Relaxed point defects in SbTi3 (Pm-3n)

Each is one defect in a periodic cell, named by the atoms that it adds and removes. Nearby atoms may have rearranged, and its site needn't be the most stable one. Unless it was free, the lattice is the bulk crystal's, which may come from another functional.

One interstitial O atom (OSb16Ti48, net moment 36.2 μB), relaxed in r2SCAN with the lattice free:
65
Lattice="10.4439 0 0 0 10.4915 0 0 0 10.4915" pbc="T T T"
Ti 5.206 2.614 1.261
Ti 10.414 2.614 1.282
Ti 5.223 7.86 1.277
Ti 10.441 7.86 1.285
Sb 2.553 2.614 2.504
Ti 6.522 0.001 2.595
Sb 7.844 2.614 2.597
Ti 1.302 5.239 2.607
Ti 3.912 5.229 2.605
Ti 6.522 5.227 2.595
Ti 9.134 5.237 2.597
Sb 2.616 7.86 2.594
Sb 7.828 7.86 2.604
Ti 1.302 10.48 2.607
Ti 3.912 10.49 2.605
Ti 9.134 10.482 2.597
Ti 5.263 2.614 3.836
Ti 0.013 2.614 3.913
Ti 0.002 7.86 3.907
Ti 5.23 7.86 3.898
Ti 2.561 1.229 5.22
Ti 7.812 1.306 5.22
O 3.912 2.614 5.22
Ti 7.812 3.922 5.22
Ti 2.561 3.998 5.22
Sb 10.425 5.237 5.22
Sb 5.272 5.33 5.22
Ti 2.618 6.573 5.22
Ti 7.854 6.553 5.22
Ti 2.618 9.146 5.22
Ti 7.854 9.167 5.22
Sb 5.272 10.389 5.22
Sb 10.425 10.482 5.22
Ti 0.013 2.614 6.528
Ti 0.002 7.86 6.534
Ti 5.23 7.86 6.542
Ti 5.263 2.614 6.605
Ti 6.522 0.001 7.846
Sb 7.844 2.614 7.843
Ti 1.302 5.239 7.833
Ti 3.912 5.229 7.836
Ti 6.522 5.227 7.846
Ti 9.134 5.237 7.844
Sb 2.616 7.86 7.847
Sb 7.828 7.86 7.837
Ti 1.302 10.48 7.833
Ti 3.912 10.49 7.836
Ti 9.134 10.482 7.844
Sb 2.553 2.614 7.937
Ti 5.206 2.614 9.18
Ti 10.414 2.614 9.159
Ti 5.223 7.86 9.164
Ti 10.441 7.86 9.156
Ti 2.594 1.292 10.466
Ti 7.822 1.301 10.466
Ti 2.594 3.936 10.466
Ti 7.822 3.927 10.466
Sb 5.208 5.24 10.466
Sb 10.44 5.231 10.466
Ti 7.827 6.55 10.466
Ti 2.601 6.557 10.466
Ti 2.601 9.162 10.466
Ti 7.827 9.17 10.466
Sb 5.208 10.479 10.466
Sb 10.44 10.489 10.466
